Relaxed structures: TlCNS

Films of TlCNS with (010) faces were cut to different thicknesses. Each has the bulk's composition, and bare surfaces. The in-plane lattice was held at the bulk's, and all atoms relaxed.

TlCNS (Pbcm), relaxed in r2SCAN (VASP):
{"group": "Pbcm", "cell": {"a": 6.809, "b": 6.766, "c": 7.5}, "sites": [["C", "4d", 0.2384, 0.7196, 0.75], ["N", "4d", 0.1174, 0.5934, 0.75], ["S", "4d", 0.403, 0.6068, 0.25], ["Tl", "4c", 0.2062, 0.25, 0]]}

TlCNS (Pbcm), relaxed in PBEsol (GPAW):
{"group": "Pbcm", "cell": {"a": 6.729, "b": 6.666, "c": 7.289}, "sites": [["C", "4d", 0.2414, 0.7228, 0.75], ["N", "4d", 0.1176, 0.5953, 0.75], ["S", "4d", 0.41, 0.6007, 0.25], ["Tl", "4c", 0.2103, 0.25, 0]]}

The (010) surface of TlCNS (Pbcm), 6.7 Å film, relaxed in r2SCAN (VASP):
16
Lattice="7.5011 0 0 0 6.8088 0 0 0 18.4" pbc="T T F"
S 1.875 4.203 6.43
N 5.626 6.352 6.775
C 5.626 5.345 7.388
Tl 0.048 1.433 7.687
Tl 3.703 1.433 7.687
C 1.875 5.113 7.748
S 5.626 3.999 8.321
N 1.875 5.817 8.718
N 5.626 0.992 9.682
S 1.875 2.81 10.079
C 5.626 1.696 10.652
Tl 3.799 5.376 10.713
Tl 7.453 5.376 10.713
C 1.875 1.464 11.012
N 1.875 0.456 11.625
S 5.626 2.606 11.97

The (010) surface of TlCNS (Pbcm), 6.7 Å film, relaxed in PBEsol (GPAW):
16
Lattice="7.2857 0 0 0 6.7334 0 0 0 18.4" pbc="T T F"
S 1.821 4.034 6.425
N 5.464 6.292 6.811
C 5.464 5.273 7.413
Tl 0.064 1.437 7.729
Tl 3.578 1.437 7.729
C 1.821 4.98 7.73
S 5.464 3.914 8.345
N 1.821 5.71 8.686
N 5.464 1.023 9.714
S 1.821 2.82 10.055
C 5.464 1.753 10.67
Tl 3.707 5.296 10.671
Tl 7.221 5.296 10.671
C 1.821 1.46 10.987
N 1.821 0.441 11.589
S 5.464 2.7 11.975

The (010) surface of TlCNS (Pbcm), 10.0 Å film, relaxed in r2SCAN (VASP):
24
Lattice="7.5011 0 0 0 6.8088 0 0 0 21.7318" pbc="T T F"
S 1.875 4.126 6.494
N 5.626 6.214 6.778
C 5.626 5.239 7.444
Tl 0.021 1.326 7.555
Tl 3.73 1.326 7.555
C 1.875 5.194 7.695
S 5.626 3.935 8.426
N 1.875 6.016 8.565
N 5.626 0.86 9.733
S 1.875 2.687 9.864
C 5.626 1.63 10.636
Tl 0 5.297 10.866
Tl 3.751 5.297 10.866
C 1.875 1.63 11.096
S 5.626 2.687 11.868
N 1.875 0.86 11.999
N 5.626 6.016 13.167
S 1.875 3.935 13.306
C 5.626 5.194 14.037
Tl 3.771 1.326 14.177
Tl 7.481 1.326 14.177
C 1.875 5.239 14.288
N 1.875 6.214 14.954
S 5.626 4.126 15.238

The (010) surface of TlCNS (Pbcm), 10.0 Å film, relaxed in PBEsol (GPAW):
24
Lattice="7.2857 0 0 0 6.7334 0 0 0 21.7318" pbc="T T F"
S 1.821 3.993 6.532
N 5.464 6.149 6.833
C 5.464 5.172 7.502
Tl 0.024 1.345 7.611
Tl 3.618 1.345 7.611
C 1.821 5.103 7.708
S 5.464 3.864 8.497
N 1.821 5.953 8.556
N 5.464 0.867 9.76
S 1.821 2.711 9.833
C 5.464 1.646 10.66
Tl 0 5.218 10.866
Tl 3.643 5.218 10.866
C 1.821 1.646 11.072
S 5.464 2.711 11.899
N 1.821 0.867 11.972
S 1.821 3.864 13.235
N 5.464 5.953 13.176
C 5.464 5.103 14.024
Tl 3.667 1.345 14.121
Tl 7.261 1.345 14.121
C 1.821 5.172 14.23
N 1.821 6.149 14.899
S 5.464 3.993 15.2

The (010) surface of TlCNS (Pbcm), 13.3 Å film, relaxed in r2SCAN (VASP):
32
Lattice="7.5011 0 0 0 6.8088 0 0 0 25.0635" pbc="T T F"
S 1.875 4.184 6.46
N 5.626 6.29 6.773
C 5.626 5.292 7.405
Tl 0.035 1.399 7.556
Tl 3.716 1.399 7.556
C 1.875 5.217 7.691
S 5.626 3.96 8.35
N 1.875 6.013 8.584
N 5.626 0.944 9.717
S 1.875 2.739 9.894
C 5.626 1.697 10.636
Tl 3.774 5.39 10.775
Tl 7.478 5.39 10.775
C 1.875 1.59 11.046
N 1.875 0.746 11.878
S 5.626 2.729 11.883
S 1.875 4.08 13.18
N 5.626 6.063 13.186
C 5.626 5.219 14.017
Tl 0.023 1.419 14.289
Tl 3.727 1.419 14.289
C 1.875 5.111 14.428
S 5.626 4.069 15.17
N 1.875 5.864 15.347
N 5.626 0.795 16.48
S 1.875 2.849 16.714
C 5.626 1.592 17.373
Tl 3.785 5.41 17.508
Tl 7.466 5.41 17.508
C 1.875 1.516 17.658
N 1.875 0.519 18.29
S 5.626 2.625 18.603

The (010) surface of TlCNS (Pbcm), 13.3 Å film, relaxed in PBEsol (GPAW):
32
Lattice="7.2857 0 0 0 6.7334 0 0 0 25.0635" pbc="T T F"
S 1.821 4.062 6.514
N 5.464 6.23 6.847
C 5.464 5.224 7.472
Tl 0.045 1.42 7.63
Tl 3.597 1.42 7.63
C 1.821 5.116 7.739
S 5.464 3.88 8.422
N 1.821 5.925 8.626
N 5.464 0.965 9.759
S 1.821 2.756 9.903
C 5.464 1.715 10.685
Tl 3.676 5.309 10.797
Tl 7.253 5.309 10.797
C 1.821 1.582 11.046
N 1.821 0.72 11.864
S 5.464 2.742 11.951
S 1.821 3.992 13.113
N 5.464 6.014 13.2
C 5.464 5.151 14.018
Tl 0.033 1.425 14.266
Tl 3.61 1.425 14.266
C 1.821 5.018 14.379
S 5.464 3.978 15.161
N 1.821 5.769 15.305
N 5.464 0.808 16.437
S 1.821 2.853 16.642
C 5.464 1.617 17.324
Tl 3.688 5.313 17.434
Tl 7.24 5.313 17.434
C 1.821 1.509 17.591
N 1.821 0.504 18.216
S 5.464 2.671 18.55

The (010) surface of TlCNS (Pbcm), 16.7 Å film, relaxed in r2SCAN (VASP):
40
Lattice="7.5011 0 0 0 6.8088 0 0 0 28.3953" pbc="T T F"
S 1.875 4.157 6.428
N 5.626 6.26 6.718
C 5.626 5.27 7.36
Tl 0.031 1.363 7.517
Tl 3.72 1.363 7.517
C 1.875 5.194 7.655
S 5.626 3.948 8.318
N 1.875 5.993 8.546
N 5.626 0.907 9.664
S 1.875 2.712 9.855
C 5.626 1.668 10.576
Tl 3.766 5.341 10.759
Tl 7.486 5.341 10.759
C 1.875 1.58 11.023
S 5.626 2.71 11.815
N 1.875 0.748 11.867
S 1.875 4.038 13.198
N 5.626 5.992 13.177
C 5.626 5.164 14.026
Tl 0 1.338 14.198
Tl 3.751 1.338 14.198
C 1.875 5.164 14.369
S 5.626 4.038 15.197
N 1.875 5.992 15.219
N 5.626 0.748 16.528
S 1.875 2.71 16.58
C 5.626 1.58 17.372
Tl 0.015 5.341 17.636
Tl 3.735 5.341 17.636
C 1.875 1.668 17.819
S 5.626 2.712 18.54
N 1.875 0.907 18.731
N 5.626 5.993 19.849
S 1.875 3.948 20.077
C 5.626 5.194 20.74
Tl 3.781 1.363 20.878
Tl 7.47 1.363 20.878
C 1.875 5.27 21.035
N 1.875 6.26 21.678
S 5.626 4.157 21.967

The (010) surface of TlCNS (Pbcm), 16.7 Å film, relaxed in PBEsol (GPAW):
40
Lattice="7.2857 0 0 0 6.7334 0 0 0 28.3953" pbc="T T F"
S 1.821 4.018 6.506
N 5.464 6.194 6.821
C 5.464 5.196 7.458
Tl 0.041 1.376 7.617
Tl 3.602 1.376 7.617
C 1.821 5.086 7.72
S 5.464 3.863 8.421
N 1.821 5.905 8.598
N 5.464 0.922 9.742
S 1.821 2.727 9.883
C 5.464 1.691 10.653
Tl 3.665 5.258 10.802
Tl 7.264 5.258 10.802
C 1.821 1.583 11.055
N 1.821 0.744 11.897
S 5.464 2.742 11.898
S 1.821 3.963 13.164
N 5.464 5.938 13.212
C 5.464 5.102 14.059
Tl 0 1.359 14.198
Tl 3.643 1.359 14.198
C 1.821 5.102 14.336
S 5.464 3.963 15.232
N 1.821 5.938 15.183
N 5.464 0.744 16.499
S 1.821 2.742 16.497
C 5.464 1.583 17.34
Tl 0.022 5.258 17.593
Tl 3.621 5.258 17.593
C 1.821 1.691 17.743
S 5.464 2.727 18.512
N 1.821 0.922 18.654
N 5.464 5.905 19.797
S 1.821 3.863 19.975
C 5.464 5.086 20.675
Tl 3.684 1.376 20.778
Tl 7.245 1.376 20.778
C 1.821 5.196 20.937
N 1.821 6.194 21.575
S 5.464 4.018 21.889
